Relaxed structures from a DFT study of these cases:
- the reaction O-H* + HfCl4 → O-HfCl3* + HCl at a full inhibitor layer of acetylacetone (enol) (bound by Hacac + OH* → C5H7O2* + H2O; 3.3 per nm²), less one molecule per cell, on amorphous HfO2 with 6.7 OH per nm²
- HfCl4 adsorbed on a full inhibitor layer of acetylacetone (enol) (bound by Hacac + OH* → C5H7O2* + H2O; 3.3 per nm²), less one molecule per cell, on amorphous HfO2 with 6.7 OH per nm²
- the reaction [C5H7O2]* + HfCl4 → Cl* + [C5H7O2]HfCl3* at a full inhibitor layer of acetylacetone (enol) (bound by Hacac + OH* → C5H7O2* + H2O; 3.3 per nm²), less one molecule per cell, on amorphous HfO2 with 6.7 OH per nm²
- the reaction O-H* + HfCl4 → O-HfCl3* + HCl at a full inhibitor layer of acetylacetone (enol) (bound by Hacac + OH* → C5H7O2* + H2O; 3.3 per nm²) on amorphous HfO2 with 6.7 OH per nm²
- the reaction [C5H7O2]* + HfCl4 → Cl* + [C5H7O2]HfCl3* at a full inhibitor layer of acetylacetone (enol) (bound by Hacac + OH* → C5H7O2* + H2O; 3.3 per nm²) on amorphous HfO2 with 6.7 OH per nm²
- HfCl4 adsorbed on a full inhibitor layer of acetylacetone (enol) (bound by Hacac + OH* → C5H7O2* + H2O; 3.3 per nm²) on amorphous HfO2 with 6.7 OH per nm²

They can include metastable forms and reference structures, such as a clean host or a free molecule. Learned potentials proposed many of the starting structures, and made any amorphous part.

A slab (C20Cl4H38Hf29O67), relaxed in r2SCAN+rVV10 with the first 49 atoms held:
158
Lattice="11.0452 0 0 -0.3012 10.8186 0 0 0 32.5" pbc="T T F"
H 3.936 6.808 6
O 4.147 7.473 6.655
H 0.503 1.544 7.021
H 2.618 3.776 7.005
O 1.034 0.885 7.479
O 1.971 3.436 7.627
H 6.892 8.544 7.691
O 1.544 9.102 7.869
O 9.528 8.735 8.066
Hf 3.057 7.979 8.209
H 4.377 10.627 8.22
O 2.018 6.307 8.3
O 4.565 9.685 8.312
O 6.901 8.257 8.61
Hf -0.088 9.996 8.559
O 10.165 4.413 8.75
Hf 2.333 1.742 8.914
O 4.261 1.958 8.916
Hf 1.026 4.792 8.981
H 6.879 6.044 8.958
O 9.872 0.572 9.287
O 6.962 5.309 9.578
O 7.571 2.533 9.751
Hf 8.725 8.243 9.782
O 1.72 0.124 9.932
Hf 5.617 9.168 10.042
O 1.548 3.061 10.13
Hf 8.717 4.309 10.109
O 3.958 7.954 10.117
Hf 5.618 2.347 10.356
O 9.403 6.454 10.389
O 10.53 9.066 10.431
O 5.564 0.263 10.567
Hf 8.797 1.012 10.78
O 7.66 9.826 10.836
O 0.983 5.385 10.872
O 5.046 4.194 10.951
O 6.887 7.56 10.973
O 9.74 2.813 11.216
Hf 6.206 5.764 11.69
O 1.466 8.172 11.661
Hf 0.733 10.249 11.7
Hf -0.152 6.857 11.828
Hf 0.517 3.438 11.92
O 7.726 4.499 11.956
O 4.279 2.079 12.061
O 6.846 1.814 12.203
Hf 3.387 7.977 12.179
O 5.192 9.052 12.168
O 9.986 0.18 12.238
O 1.018 1.5 12.36
O 4.182 6.152 12.373
O 10.281 5.049 12.576
O 2.796 10.193 12.607
Hf 5.175 0.312 12.69
Hf 4.039 3.955 12.793
O 9.399 8.114 12.773
Hf 7.346 8.697 12.785
O 2.046 4.133 13.152
O 6.775 6.869 13.491
Hf 7.411 3.173 13.603
O 5.78 4.328 13.61
O 6.664 10.452 13.592
O 0.441 9.907 13.708
O 0.405 6.867 13.895
Hf 10.733 1.07 13.966
O -0.067 3.153 14.16
O 8.819 1.752 14.301
O 3.005 8.12 14.274
O 4.379 0.215 14.642
O 3.785 2.816 14.583
Hf 10.25 5.134 14.551
O 8.288 4.753 14.705
Hf 10.109 8.596 14.693
Hf 2.223 10.131 14.704
O 7.939 8.697 14.867
Hf 1.865 3.343 15.038
O 1.506 1.238 15.077
O 6.509 1.863 15.153
H 4.964 6.611 15.216
Hf 7.903 0.186 15.292
O 3.217 5.304 15.311
O 9.617 10.501 15.325
Hf 7.495 6.627 15.424
Hf 1.847 6.861 15.373
O 9.56 6.814 15.572
O 0.773 4.986 15.827
O 0.956 8.664 15.854
Hf 4.721 1.762 15.976
O 5.46 6.464 16.039
O 6.066 10.304 16.609
O 5.437 3.694 16.777
H 6.376 3.974 16.755
O 3.158 0.21 16.862
O 2.961 3.158 16.917
Hf 4.066 5.136 17.091
O 7.56 5.139 17.072
H 0.496 0.628 17.328
O 2.763 6.861 17.29
O 7.812 7.763 17.316
O 8.542 0.87 17.361
H 0.686 9.804 17.527
H 4.023 9.282 17.69
H 2.554 2.98 17.774
H 5.232 8.014 17.769
C 6.021 9.939 17.839
C 2.493 0.397 17.952
H 2.617 7.476 18.009
C 0.778 10.79 17.985
O 5.118 1.55 18.141
H 8.792 3.047 18.136
C 8.247 5.08 18.138
H 9.447 9.461 18.089
C 8.713 7.458 18.154
C 4.944 8.981 18.185
C 8.25 0.457 18.523
H 10.64 8.213 18.475
C 8.944 6.169 18.638
C 9.615 8.544 18.644
C 8.3 3.754 18.807
O 5.3 5.895 18.756
C 6.91 10.387 18.806
H 7.283 3.373 18.948
O 2.956 4.628 18.945
H 0.368 10.81 18.992
C 3.052 0.99 19.092
C 4.364 1.494 19.146
H 9.937 1.517 19.348
H 4.798 8.886 19.26
H 9.652 6.03 19.446
C 9.096 0.917 19.688
H 9.499 8.722 19.716
H 8.826 3.793 19.759
H 6.775 10.054 19.827
H 2.423 1.079 19.969
C 5.174 6.077 20.003
H 9.467 0.051 20.238
C 2.988 4.98 20.165
H 6.662 7.589 20.177
Cl 1.672 8.277 20.178
H 5.153 3.086 20.295
H 8.494 1.504 20.385
C 4.923 2.026 20.431
H 5.865 1.513 20.641
H 0.906 4.962 20.557
C 4.039 5.7 20.738
H 7.176 6.005 20.694
C 6.333 6.701 20.719
H 1.725 3.461 20.954
C 1.817 4.55 20.999
H 4.244 1.91 21.275
H 4.014 5.898 21.802
H 6.097 6.949 21.752
H 1.899 4.868 22.036
Hf 2.511 9.206 22.102
Cl 4.764 9.68 22.053
Cl 1.613 0.291 22.622
Cl 2.153 7.696 23.805

A slab (C20Cl4H38Hf29O67), relaxed in r2SCAN+rVV10 with the first 49 atoms held:
158
Lattice="11.0452 0 0 -0.3012 10.8186 0 0 0 32.5" pbc="T T F"
H 3.936 6.808 6
O 4.147 7.473 6.655
H 0.503 1.544 7.021
H 2.618 3.776 7.005
O 1.034 0.885 7.479
O 1.971 3.436 7.627
H 6.892 8.544 7.691
O 1.544 9.102 7.869
O 9.528 8.735 8.066
Hf 3.057 7.979 8.209
H 4.377 10.627 8.22
O 2.018 6.307 8.3
O 4.565 9.685 8.312
O 6.901 8.257 8.61
Hf -0.088 9.996 8.559
O 10.165 4.413 8.75
Hf 2.333 1.742 8.914
O 4.261 1.958 8.916
Hf 1.026 4.792 8.981
H 6.879 6.044 8.958
O 9.872 0.572 9.287
O 6.962 5.309 9.578
O 7.571 2.533 9.751
Hf 8.725 8.243 9.782
O 1.72 0.124 9.932
Hf 5.617 9.168 10.042
O 1.548 3.061 10.13
Hf 8.717 4.309 10.109
O 3.958 7.954 10.117
Hf 5.618 2.347 10.356
O 9.403 6.454 10.389
O 10.53 9.066 10.431
O 5.564 0.263 10.567
Hf 8.797 1.012 10.78
O 7.66 9.826 10.836
O 0.983 5.385 10.872
O 5.046 4.194 10.951
O 6.887 7.56 10.973
O 9.74 2.813 11.216
Hf 6.206 5.764 11.69
O 1.466 8.172 11.661
Hf 0.733 10.249 11.7
Hf -0.152 6.857 11.828
Hf 0.517 3.438 11.92
O 7.726 4.499 11.956
O 4.279 2.079 12.061
O 6.846 1.814 12.203
Hf 3.387 7.977 12.179
O 5.192 9.052 12.168
O 9.986 0.181 12.238
O 1.018 1.499 12.361
O 4.182 6.152 12.372
O 10.281 5.048 12.573
O 2.796 10.193 12.607
Hf 5.175 0.313 12.691
Hf 4.039 3.956 12.793
O 9.399 8.115 12.773
Hf 7.346 8.698 12.786
O 2.045 4.134 13.152
O 6.776 6.869 13.49
Hf 7.411 3.174 13.603
O 5.78 4.329 13.609
O 6.663 10.451 13.593
O 0.441 9.908 13.707
O 0.407 6.865 13.892
Hf 10.733 1.07 13.967
O -0.068 3.153 14.159
O 8.818 1.751 14.303
O 3.005 8.12 14.274
Hf 10.249 5.134 14.549
O 4.377 0.214 14.644
O 3.784 2.816 14.58
O 8.289 4.752 14.703
Hf 10.11 8.597 14.695
Hf 2.221 10.127 14.704
O 7.937 8.699 14.87
Hf 1.863 3.342 15.039
O 1.504 1.238 15.082
O 6.508 1.863 15.151
H 4.964 6.622 15.217
Hf 7.903 0.185 15.294
O 3.219 5.305 15.309
O 9.618 10.501 15.325
Hf 7.496 6.631 15.425
Hf 1.845 6.859 15.372
O 9.559 6.814 15.566
O 0.772 4.986 15.825
O 0.955 8.661 15.85
Hf 4.72 1.763 15.972
O 5.46 6.473 16.04
O 6.063 10.305 16.61
H 6.377 3.977 16.748
O 5.438 3.697 16.769
O 3.148 0.2 16.869
O 2.96 3.163 16.916
Hf 4.071 5.141 17.088
O 7.563 5.146 17.061
H 0.48 0.506 17.332
O 2.762 6.86 17.288
O 7.821 7.766 17.325
O 8.545 0.862 17.361
H 0.727 9.712 17.621
H 4.026 9.253 17.656
H 2.556 2.977 17.773
H 5.253 8.015 17.833
C 6.008 9.954 17.843
C 2.491 0.379 17.962
H 2.604 7.473 18.007
C 0.789 10.726 18.022
O 5.109 1.558 18.135
H 8.841 3.042 18.081
C 8.283 5.072 18.104
C 8.711 7.455 18.172
C 4.935 8.994 18.195
H 9.476 9.443 18.158
C 8.239 0.47 18.527
C 8.992 6.156 18.599
O 5.321 5.902 18.745
C 8.348 3.743 18.76
C 9.511 8.559 18.786
C 6.887 10.416 18.813
H 7.335 3.354 18.904
H 10.541 8.227 18.893
O 2.977 4.636 18.952
H 0.383 10.787 19.03
C 3.042 1.003 19.09
C 4.352 1.515 19.138
H 9.933 1.52 19.347
H 4.755 8.944 19.269
H 9.701 6.011 19.404
C 9.084 0.935 19.69
H 8.881 3.778 19.708
H 9.133 8.807 19.782
H 6.738 10.101 19.838
H 2.413 1.103 19.964
C 5.197 6.097 19.989
H 6.691 7.607 20.121
C 3.011 5.001 20.168
Cl 1.734 8.244 20.216
H 9.444 0.072 20.253
H 5.137 3.125 20.269
H 8.485 1.536 20.377
C 4.91 2.065 20.417
H 0.923 4.934 20.526
H 5.854 1.558 20.632
C 4.066 5.722 20.732
H 7.191 6.04 20.708
C 6.354 6.742 20.694
H 1.789 3.494 21.041
C 1.84 4.587 21.008
H 4.232 1.957 21.263
H 6.109 7.029 21.715
H 4.041 5.938 21.793
H 1.894 4.976 22.023
Hf 2.476 9.296 22.114
Cl 4.729 9.784 22.103
Cl 1.488 0.353 22.512
Cl 2.107 7.847 23.864

A slab (C20Cl4H38Hf29O67), relaxed in r2SCAN+rVV10 with the first 49 atoms held:
158
Lattice="11.0452 0 0 -0.3012 10.8186 0 0 0 32.5" pbc="T T F"
H 3.936 6.808 6
O 4.147 7.473 6.655
H 0.503 1.544 7.021
H 2.618 3.776 7.005
O 1.034 0.885 7.479
O 1.971 3.436 7.627
H 6.892 8.544 7.691
O 1.544 9.102 7.869
O 9.528 8.735 8.066
Hf 3.057 7.979 8.209
H 4.377 10.627 8.22
O 2.018 6.307 8.3
O 4.565 9.685 8.312
O 6.901 8.257 8.61
Hf -0.088 9.996 8.559
O 10.165 4.413 8.75
Hf 2.333 1.742 8.914
O 4.261 1.958 8.916
Hf 1.026 4.792 8.981
H 6.879 6.044 8.958
O 9.872 0.572 9.287
O 6.962 5.309 9.578
O 7.571 2.533 9.751
Hf 8.725 8.243 9.782
O 1.72 0.124 9.932
Hf 5.617 9.168 10.042
O 1.548 3.061 10.13
Hf 8.717 4.309 10.109
O 3.958 7.954 10.117
Hf 5.618 2.347 10.356
O 9.403 6.454 10.389
O 10.53 9.066 10.431
O 5.564 0.263 10.567
Hf 8.797 1.012 10.78
O 7.66 9.826 10.836
O 0.983 5.385 10.872
O 5.046 4.194 10.951
O 6.887 7.56 10.973
O 9.74 2.813 11.216
Hf 6.206 5.764 11.69
O 1.466 8.172 11.661
Hf 0.733 10.249 11.7
Hf -0.152 6.857 11.828
Hf 0.517 3.438 11.92
O 7.726 4.499 11.956
O 4.279 2.079 12.061
O 6.846 1.814 12.203
Hf 3.387 7.977 12.179
O 5.192 9.052 12.168
O 9.987 0.181 12.238
O 1.019 1.5 12.362
O 4.181 6.151 12.369
O 10.277 5.045 12.568
O 2.796 10.188 12.605
Hf 5.175 0.312 12.691
Hf 4.038 3.956 12.794
O 9.398 8.117 12.776
Hf 7.344 8.695 12.789
O 2.044 4.131 13.157
O 6.774 6.869 13.501
Hf 7.408 3.173 13.606
O 5.778 4.327 13.611
O 6.663 10.448 13.592
O 0.442 9.911 13.707
O 0.411 6.857 13.882
Hf 10.73 1.07 13.966
O -0.071 3.15 14.157
O 8.817 1.752 14.306
O 3.018 8.119 14.279
Hf 10.251 5.129 14.54
O 4.37 0.224 14.636
O 3.783 2.816 14.585
O 8.292 4.75 14.702
Hf 10.112 8.601 14.694
Hf 2.223 10.126 14.708
O 7.938 8.698 14.883
Hf 1.862 3.329 15.038
O 1.499 1.238 15.088
O 6.505 1.864 15.155
Hf 7.901 0.185 15.297
O 3.244 5.31 15.294
H 4.981 6.697 15.268
O 9.618 10.502 15.323
Hf 7.51 6.642 15.438
Hf 1.842 6.856 15.361
O 9.565 6.813 15.553
O 0.782 4.981 15.816
O 0.952 8.648 15.833
Hf 4.716 1.759 15.978
O 5.473 6.5 16.085
O 6.015 10.277 16.553
O 5.448 3.708 16.771
H 6.392 3.966 16.759
O 3.145 0.175 16.852
O 2.97 3.17 16.924
Hf 4.075 5.156 17.059
O 7.613 5.163 17.069
H 0.472 0.258 17.321
O 2.75 6.842 17.277
H 4.235 8.754 17.262
O 8.49 0.811 17.355
O 7.87 7.77 17.363
H 9.243 3.097 17.71
H 0.816 9.527 17.741
H 2.567 2.935 17.769
C 5.937 9.916 17.78
C 2.491 0.308 17.956
C 8.498 5.063 17.978
O 5.079 1.567 18.141
H 2.459 7.3 18.07
C 4.847 8.964 18.131
C 0.818 10.574 18.051
C 8.754 7.462 18.217
H 9.505 9.439 18.41
C 8.148 0.426 18.518
C 8.752 3.693 18.486
C 9.175 6.157 18.495
H 5.299 8.031 18.471
H 7.796 3.196 18.669
O 5.345 5.759 18.841
C 6.789 10.378 18.772
H 4.23 9.37 18.939
O 2.921 4.697 18.958
C 9.359 8.559 19.032
C 3.027 0.938 19.086
H 0.416 10.685 19.055
C 4.339 1.431 19.152
H 9.941 6.002 19.245
H 9.88 1.373 19.371
H 9.364 3.693 19.387
H 10.305 8.249 19.469
C 8.956 0.904 19.699
H 8.674 8.825 19.84
H 6.62 10.042 19.786
H 2.445 0.899 19.997
C 5.334 5.62 20.082
C 3.005 4.852 20.197
Cl 1.736 7.732 20.173
H 8.379 1.624 20.283
H 9.185 0.071 20.364
H 5.569 2.666 20.378
H 7.36 6.227 20.387
C 4.936 1.783 20.483
H 7.044 4.516 20.584
H 0.938 4.594 20.585
H 5.577 0.955 20.799
C 4.123 5.47 20.844
C 6.645 5.514 20.796
H 1.936 3.192 20.942
C 1.888 4.282 21.019
H 4.182 1.937 21.254
Cl 5.624 8.394 21.715
H 4.261 5.176 21.884
H 6.549 5.63 21.873
Hf 3.37 7.799 21.871
H 1.939 4.57 22.068
Cl 2.677 9.918 22.591
Cl 2.857 6.618 23.805

A slab (C20H38Hf28O67), relaxed in r2SCAN+rVV10 with the first 49 atoms held:
153
Lattice="11.0452 0 0 -0.3012 10.8186 0 0 0 30" pbc="T T F"
H 3.936 6.808 6
O 4.147 7.473 6.655
H 0.503 1.544 7.021
H 2.618 3.776 7.005
O 1.034 0.885 7.479
O 1.971 3.436 7.627
H 6.892 8.544 7.691
O 1.544 9.102 7.87
O 9.528 8.735 8.066
Hf 3.057 7.979 8.209
H 4.377 10.627 8.22
O 2.018 6.307 8.3
O 4.565 9.685 8.312
O 6.901 8.257 8.61
Hf -0.088 9.996 8.559
O 10.165 4.413 8.75
Hf 2.333 1.742 8.914
O 4.261 1.958 8.916
Hf 1.026 4.792 8.981
H 6.879 6.044 8.958
O 9.872 0.572 9.287
O 6.962 5.309 9.578
O 7.571 2.533 9.751
Hf 8.725 8.243 9.782
O 1.72 0.124 9.932
Hf 5.617 9.168 10.042
O 1.548 3.061 10.13
Hf 8.717 4.309 10.109
O 3.958 7.954 10.117
Hf 5.618 2.347 10.356
O 9.403 6.454 10.389
O 10.53 9.066 10.431
O 5.564 0.263 10.567
Hf 8.797 1.012 10.78
O 7.66 9.826 10.836
O 0.983 5.385 10.872
O 5.046 4.194 10.951
O 6.887 7.56 10.973
O 9.74 2.813 11.216
Hf 6.206 5.764 11.69
O 1.466 8.172 11.661
Hf 0.733 10.249 11.7
Hf -0.152 6.857 11.828
Hf 0.517 3.438 11.92
O 7.726 4.499 11.956
O 4.279 2.079 12.061
O 6.846 1.814 12.203
Hf 3.387 7.977 12.179
O 5.192 9.052 12.168
O 9.989 0.181 12.236
O 1.02 1.5 12.361
O 4.183 6.153 12.369
O 10.279 5.048 12.576
O 2.797 10.193 12.606
Hf 5.177 0.313 12.69
Hf 4.037 3.958 12.791
O 9.398 8.115 12.778
Hf 7.346 8.693 12.788
O 2.043 4.135 13.15
O 6.781 6.867 13.498
Hf 7.41 3.176 13.603
O 5.778 4.328 13.608
O 6.666 10.448 13.593
O 0.44 9.907 13.706
O 0.406 6.863 13.891
Hf 10.732 1.069 13.964
O -0.069 3.152 14.157
O 8.819 1.753 14.298
O 3.01 8.118 14.274
O 4.381 0.21 14.644
O 3.781 2.812 14.568
Hf 10.248 5.131 14.551
O 8.286 4.754 14.716
Hf 10.112 8.596 14.698
Hf 2.221 10.127 14.704
O 7.935 8.695 14.88
Hf 1.862 3.335 15.032
O 1.501 1.235 15.081
O 6.507 1.862 15.152
Hf 7.904 0.189 15.29
O 3.22 5.31 15.3
H 4.963 6.713 15.259
O 9.617 10.5 15.32
Hf 7.505 6.644 15.44
Hf 1.844 6.86 15.368
O 9.568 6.812 15.577
O 0.777 4.983 15.824
O 0.955 8.661 15.841
Hf 4.711 1.763 15.969
O 5.465 6.505 16.065
O 6.085 10.311 16.629
O 5.439 3.705 16.747
H 6.375 3.989 16.707
O 3.147 0.191 16.853
O 2.977 3.137 16.895
Hf 4.066 5.137 17.071
O 7.537 5.175 17.076
H 0.472 0.294 17.342
O 8.574 0.882 17.34
O 2.773 6.884 17.28
O 7.894 7.797 17.359
H 4.059 9.28 17.673
H 0.826 9.559 17.709
H 2.569 2.947 17.75
H 5.275 8.048 17.925
C 6.036 9.987 17.869
C 2.497 0.336 17.958
H 2.627 7.492 18.005
O 5.092 1.576 18.134
C 0.828 10.595 18.053
H 8.591 3.031 18.182
C 8.148 5.082 18.184
C 4.954 9.042 18.243
C 8.685 7.446 18.282
H 9.596 9.369 18.316
C 8.288 0.497 18.512
C 8.849 6.138 18.744
C 8.102 3.751 18.84
O 5.257 5.873 18.783
C 6.928 10.459 18.823
H 7.063 3.42 18.929
O 2.895 4.64 18.871
C 9.48 8.513 18.974
C 3.03 0.98 19.079
C 4.331 1.504 19.135
H 0.431 10.685 19.061
H 9.964 1.606 19.283
H 10.46 8.129 19.262
H 4.746 9.042 19.314
H 9.457 5.966 19.622
C 9.163 0.969 19.651
H 8.587 3.758 19.815
H 8.962 8.836 19.881
H 6.786 10.161 19.855
H 2.428 0.997 19.977
C 2.761 5.202 20.003
C 4.982 6.231 19.966
H 0.652 5.231 20.092
H 6.587 7.62 20.131
H 9.596 0.11 20.165
H 4.973 3.12 20.343
H 8.57 1.517 20.385
C 4.876 2.033 20.429
H 5.879 1.628 20.581
C 3.733 6.023 20.577
C 1.481 4.904 20.724
C 6.089 6.873 20.749
H 1.376 3.822 20.842
H 6.84 6.11 20.975
H 4.242 1.799 21.283
H 3.568 6.411 21.572
H 1.419 5.388 21.697
H 5.735 7.313 21.68

A slab (C20H38Hf28O67), relaxed in r2SCAN+rVV10 with the first 49 atoms held:
153
Lattice="11.0452 0 0 -0.3012 10.8186 0 0 0 30" pbc="T T F"
H 3.936 6.808 6
O 4.147 7.473 6.655
H 0.503 1.544 7.021
H 2.618 3.776 7.005
O 1.034 0.885 7.479
O 1.971 3.436 7.627
H 6.892 8.544 7.691
O 1.544 9.102 7.87
O 9.528 8.735 8.066
Hf 3.057 7.979 8.209
H 4.377 10.627 8.22
O 2.018 6.307 8.3
O 4.565 9.685 8.312
O 6.901 8.257 8.61
Hf -0.088 9.996 8.559
O 10.165 4.413 8.75
Hf 2.333 1.742 8.914
O 4.261 1.958 8.916
Hf 1.026 4.792 8.981
H 6.879 6.044 8.958
O 9.872 0.572 9.287
O 6.962 5.309 9.578
O 7.571 2.533 9.751
Hf 8.725 8.243 9.782
O 1.72 0.124 9.932
Hf 5.617 9.168 10.042
O 1.548 3.061 10.13
Hf 8.717 4.309 10.109
O 3.958 7.954 10.117
Hf 5.618 2.347 10.356
O 9.403 6.454 10.389
O 10.53 9.066 10.431
O 5.564 0.263 10.567
Hf 8.797 1.012 10.78
O 7.66 9.826 10.836
O 0.983 5.385 10.872
O 5.046 4.194 10.951
O 6.887 7.56 10.973
O 9.74 2.813 11.216
Hf 6.206 5.764 11.69
O 1.466 8.172 11.661
Hf 0.733 10.249 11.7
Hf -0.152 6.857 11.828
Hf 0.517 3.438 11.92
O 7.726 4.499 11.956
O 4.279 2.079 12.061
O 6.846 1.814 12.203
Hf 3.387 7.977 12.179
O 5.192 9.052 12.168
O 9.987 0.181 12.237
O 1.019 1.5 12.361
O 4.183 6.153 12.369
O 10.279 5.048 12.575
O 2.796 10.193 12.605
Hf 5.178 0.313 12.689
Hf 4.037 3.957 12.79
O 9.398 8.115 12.778
Hf 7.347 8.693 12.788
O 2.043 4.135 13.15
O 6.781 6.867 13.498
Hf 7.409 3.177 13.603
O 5.778 4.328 13.608
O 6.666 10.448 13.593
O 0.439 9.907 13.706
O 0.406 6.863 13.891
Hf 10.731 1.069 13.964
O -0.069 3.152 14.158
O 8.818 1.754 14.3
O 3.009 8.118 14.274
O 4.38 0.211 14.643
O 3.781 2.813 14.568
Hf 10.248 5.132 14.551
O 8.286 4.756 14.714
Hf 10.111 8.596 14.699
Hf 2.22 10.129 14.703
O 7.936 8.695 14.879
Hf 1.862 3.336 15.033
O 1.502 1.234 15.081
O 6.507 1.863 15.152
H 4.966 6.698 15.25
Hf 7.904 0.19 15.291
O 3.22 5.31 15.301
O 9.617 10.501 15.321
Hf 7.505 6.642 15.438
Hf 1.844 6.861 15.369
O 9.569 6.812 15.577
O 0.777 4.982 15.824
O 0.956 8.661 15.842
Hf 4.711 1.763 15.968
O 5.466 6.5 16.06
O 6.078 10.31 16.622
H 6.377 3.987 16.71
O 5.44 3.704 16.75
O 3.146 0.195 16.855
O 2.975 3.14 16.896
Hf 4.067 5.137 17.071
O 7.54 5.168 17.076
H 0.471 0.297 17.346
O 8.566 0.872 17.348
O 2.768 6.876 17.284
O 7.892 7.794 17.357
H 4.05 9.27 17.636
H 0.827 9.563 17.708
H 2.571 2.95 17.752
H 5.264 8.043 17.918
C 6.022 9.981 17.86
C 2.496 0.341 17.96
H 2.623 7.484 18.009
O 5.093 1.576 18.135
C 0.828 10.598 18.055
H 8.637 3.038 18.191
C 8.15 5.078 18.186
C 4.934 9.038 18.223
C 8.683 7.444 18.282
H 9.586 9.373 18.318
C 8.272 0.483 18.518
C 8.843 6.138 18.749
C 8.117 3.745 18.839
O 5.261 5.887 18.777
C 6.911 10.444 18.82
H 7.085 3.39 18.904
O 2.913 4.628 18.884
C 9.482 8.511 18.97
C 3.029 0.988 19.079
C 4.331 1.51 19.135
H 0.431 10.684 19.064
H 10.467 8.127 19.242
H 9.953 1.575 19.304
H 4.71 9.044 19.29
H 9.449 5.969 19.629
C 9.139 0.951 19.664
H 8.579 3.76 19.824
H 8.977 8.823 19.887
H 6.763 10.144 19.85
H 2.426 1.008 19.977
C 2.789 5.181 20.022
C 4.988 6.253 19.957
H 0.677 5.123 20.147
H 6.583 7.657 20.08
H 9.551 0.091 20.191
H 5.03 3.115 20.327
H 8.543 1.512 20.386
C 4.879 2.036 20.429
H 5.859 1.588 20.603
C 3.751 6.021 20.583
C 6.085 6.932 20.723
C 1.532 4.845 20.768
H 1.479 3.763 20.908
H 6.838 6.186 20.989
H 4.223 1.845 21.277
H 3.589 6.409 21.579
H 5.72 7.409 21.632
H 1.468 5.342 21.734

A slab (C20H38Hf28O67), relaxed in r2SCAN+rVV10 with the first 49 atoms held:
153
Lattice="11.0452 0 0 -0.3012 10.8186 0 0 0 30" pbc="T T F"
H 3.936 6.808 6
O 4.147 7.473 6.655
H 0.503 1.544 7.021
H 2.618 3.776 7.005
O 1.034 0.885 7.479
O 1.971 3.436 7.627
H 6.892 8.544 7.691
O 1.544 9.102 7.87
O 9.528 8.735 8.066
Hf 3.057 7.979 8.209
H 4.377 10.627 8.22
O 2.018 6.307 8.3
O 4.565 9.685 8.312
O 6.901 8.257 8.61
Hf -0.088 9.996 8.559
O 10.165 4.413 8.75
Hf 2.333 1.742 8.914
O 4.261 1.958 8.916
Hf 1.026 4.792 8.981
H 6.879 6.044 8.958
O 9.872 0.572 9.287
O 6.962 5.309 9.578
O 7.571 2.533 9.751
Hf 8.725 8.243 9.782
O 1.72 0.124 9.932
Hf 5.617 9.168 10.042
O 1.548 3.061 10.13
Hf 8.717 4.309 10.109
O 3.958 7.954 10.117
Hf 5.618 2.347 10.356
O 9.403 6.454 10.389
O 10.53 9.066 10.431
O 5.564 0.263 10.567
Hf 8.797 1.012 10.78
O 7.66 9.826 10.836
O 0.983 5.385 10.872
O 5.046 4.194 10.951
O 6.887 7.56 10.973
O 9.74 2.813 11.216
Hf 6.206 5.764 11.69
O 1.466 8.172 11.661
Hf 0.733 10.249 11.7
Hf -0.152 6.857 11.828
Hf 0.517 3.438 11.92
O 7.726 4.499 11.956
O 4.279 2.079 12.061
O 6.846 1.814 12.203
Hf 3.387 7.977 12.179
O 5.192 9.052 12.168
O 9.988 0.181 12.236
O 1.02 1.5 12.361
O 4.183 6.153 12.368
O 10.279 5.048 12.575
O 2.796 10.193 12.606
Hf 5.178 0.313 12.69
Hf 4.037 3.957 12.79
O 9.398 8.115 12.778
Hf 7.347 8.693 12.788
O 2.043 4.136 13.15
O 6.781 6.867 13.497
Hf 7.409 3.177 13.603
O 5.778 4.328 13.608
O 6.666 10.448 13.593
O 0.439 9.907 13.706
O 0.406 6.864 13.891
Hf 10.732 1.07 13.964
O -0.07 3.152 14.158
O 8.818 1.753 14.3
O 3.01 8.118 14.274
O 4.38 0.211 14.643
O 3.781 2.814 14.569
Hf 10.248 5.132 14.551
O 8.286 4.755 14.714
Hf 10.112 8.596 14.699
Hf 2.22 10.129 14.703
O 7.936 8.695 14.88
Hf 1.862 3.336 15.033
O 1.502 1.235 15.081
O 6.507 1.863 15.152
H 4.967 6.695 15.248
Hf 7.904 0.189 15.291
O 3.221 5.311 15.301
O 9.617 10.501 15.321
Hf 7.506 6.643 15.439
Hf 1.844 6.86 15.369
O 9.569 6.812 15.577
O 0.777 4.982 15.823
O 0.956 8.662 15.842
Hf 4.711 1.764 15.969
O 5.466 6.501 16.059
O 6.077 10.311 16.622
H 6.377 3.988 16.712
O 5.44 3.705 16.75
O 3.147 0.196 16.855
O 2.974 3.142 16.897
Hf 4.068 5.138 17.072
O 7.541 5.169 17.076
H 0.473 0.294 17.344
O 8.567 0.869 17.348
O 2.766 6.875 17.285
O 7.891 7.793 17.36
H 4.048 9.27 17.638
H 0.829 9.561 17.712
H 2.571 2.953 17.753
H 5.263 8.043 17.918
C 6.021 9.982 17.86
C 2.497 0.341 17.96
H 2.615 7.48 18.012
O 5.093 1.577 18.135
C 0.829 10.598 18.056
H 8.639 3.033 18.174
C 8.161 5.076 18.179
C 4.934 9.039 18.224
C 8.687 7.443 18.28
H 9.593 9.37 18.319
C 8.272 0.483 18.517
C 8.858 6.136 18.739
C 8.133 3.743 18.831
O 5.265 5.89 18.773
C 6.91 10.446 18.82
H 7.1 3.393 18.914
O 2.919 4.628 18.888
C 9.478 8.512 18.974
C 3.03 0.987 19.08
C 4.331 1.509 19.136
H 0.431 10.686 19.063
H 9.953 1.574 19.303
H 10.458 8.13 19.264
H 4.711 9.044 19.291
H 9.473 5.965 19.613
C 9.139 0.951 19.664
H 8.611 3.755 19.809
H 8.958 8.831 19.88
H 6.76 10.146 19.85
H 2.428 1.005 19.978
C 2.806 5.167 20.034
C 5.002 6.245 19.959
H 6.588 7.659 20.078
H 9.552 0.091 20.191
H 0.695 5.113 20.185
H 5.031 3.112 20.332
H 8.543 1.513 20.385
C 4.881 2.033 20.43
H 5.862 1.584 20.601
C 3.772 6.002 20.595
C 6.102 6.924 20.72
C 1.558 4.819 20.789
H 1.504 3.734 20.907
H 6.864 6.181 20.971
H 4.227 1.838 21.279
H 3.619 6.377 21.597
H 5.743 7.39 21.637
H 1.507 5.297 21.766
